Relaxed crystal structures

Sr2YbRuO6 (P21/c), relaxed in r2SCAN:
{"group": "P2_1/c", "cell": {"a": 5.742, "b": 5.745, "c": 9.918, "beta": 125.07}, "sites": [["Sr", "4e", 0.2569, 0.029, 0.7509], ["Yb", "2a", 0, 0, 0], ["Ru", "2d", 0.5, 0, 0.5], ["O", "4e", 0.1976, 0.0143, 0.2645], ["O", "4e", 0.2673, 0.7053, 0.0342], ["O", "4e", 0.3343, 0.2307, 0.0365]]}

SrRuF5 (C2/c), relaxed in r2SCAN:
{"group": "C2/c", "cell": {"a": 9.504, "b": 6.802, "c": 7.945, "beta": 114.85}, "sites": [["Sr", "4e", 0, 0.5468, 0.25], ["Ru", "4a", 0, 0, 0], ["F", "4e", 0, 0.9158, 0.25], ["F", "8f", 0.0105, 0.7102, 0.9711], ["F", "8f", 0.7738, 0.9816, 0.8839]]}

Sr2TiRuO6 (P4/mbm), relaxed in r2SCAN:
{"group": "P4/mbm", "cell": {"a": 5.505, "c": 7.916}, "sites": [["Sr", "4f", 0, 0.5, 0.2433], ["Ti", "2a", 0, 0, 0], ["Ru", "2b", 0, 0, 0.5], ["O", "4e", 0, 0, 0.2464], ["O", "4g", 0.2348, 0.7348, 0], ["O", "4h", 0.2949, 0.7949, 0.5]]}

SrRuSiO5 (C2/c), relaxed in r2SCAN:
{"group": "C2/c", "cell": {"a": 6.721, "b": 8.997, "c": 7.104, "beta": 114.05}, "sites": [["Sr", "4e", 0, 0.8377, 0.25], ["Ru", "4b", 0, 0.5, 0], ["Si", "4e", 0, 0.1889, 0.25], ["O", "4e", 0, 0.5573, 0.25], ["O", "8f", 0.1839, 0.0774, 0.4103], ["O", "8f", 0.1007, 0.2899, 0.1173]]}

Sr2RuTcO6 (Cmcm), relaxed in r2SCAN:
{"group": "Cmcm", "cell": {"a": 7.837, "b": 7.923, "c": 7.898}, "sites": [["Sr", "8g", 0.2497, 0.2483, 0.25], ["Ru", "4a", 0, 0, 0], ["Tc", "4b", 0, 0.5, 0], ["O", "4c", 0, 0.5362, 0.25], ["O", "4c", 0, 0.9429, 0.25], ["O", "8e", 0.2479, 0, 0], ["O", "8f", 0, 0.2519, 0.0446]]}

Sr2MnRuO6 (P4/mcc), relaxed in r2SCAN:
{"group": "P4/mcc", "cell": {"a": 5.434, "c": 7.898}, "sites": [["Sr", "4f", 0, 0.5, 0.25], ["Mn", "2b", 0, 0, 0], ["Ru", "2d", 0.5, 0.5, 0], ["O", "2a", 0, 0, 0.25], ["O", "2c", 0.5, 0.5, 0.25], ["O", "8m", 0.2119, 0.2818, 0]]}

SrRuOF4 (C2/c), relaxed in r2SCAN:
{"group": "C2/c", "cell": {"a": 9.363, "b": 6.905, "c": 7.398, "beta": 112.99}, "sites": [["Sr", "4e", 0, 0.5558, 0.25], ["Ru", "4a", 0, 0, 0], ["O", "4e", 0, 0.9588, 0.25], ["F", "8f", 0.0226, 0.7147, 0.9707], ["F", "8f", 0.7733, 0.9598, 0.8829]]}

Sr2CaRuO6 (P21/c), relaxed in r2SCAN:
{"group": "P2_1/c", "cell": {"a": 5.737, "b": 5.834, "c": 9.931, "beta": 124.94}, "sites": [["Sr", "4e", 0.2592, 0.0437, 0.7492], ["Ca", "2a", 0, 0, 0], ["Ru", "2d", 0.5, 0, 0.5], ["O", "4e", 0.1954, 0.0217, 0.2724], ["O", "4e", 0.2718, 0.6905, 0.0399], ["O", "4e", 0.3584, 0.2328, 0.0435]]}
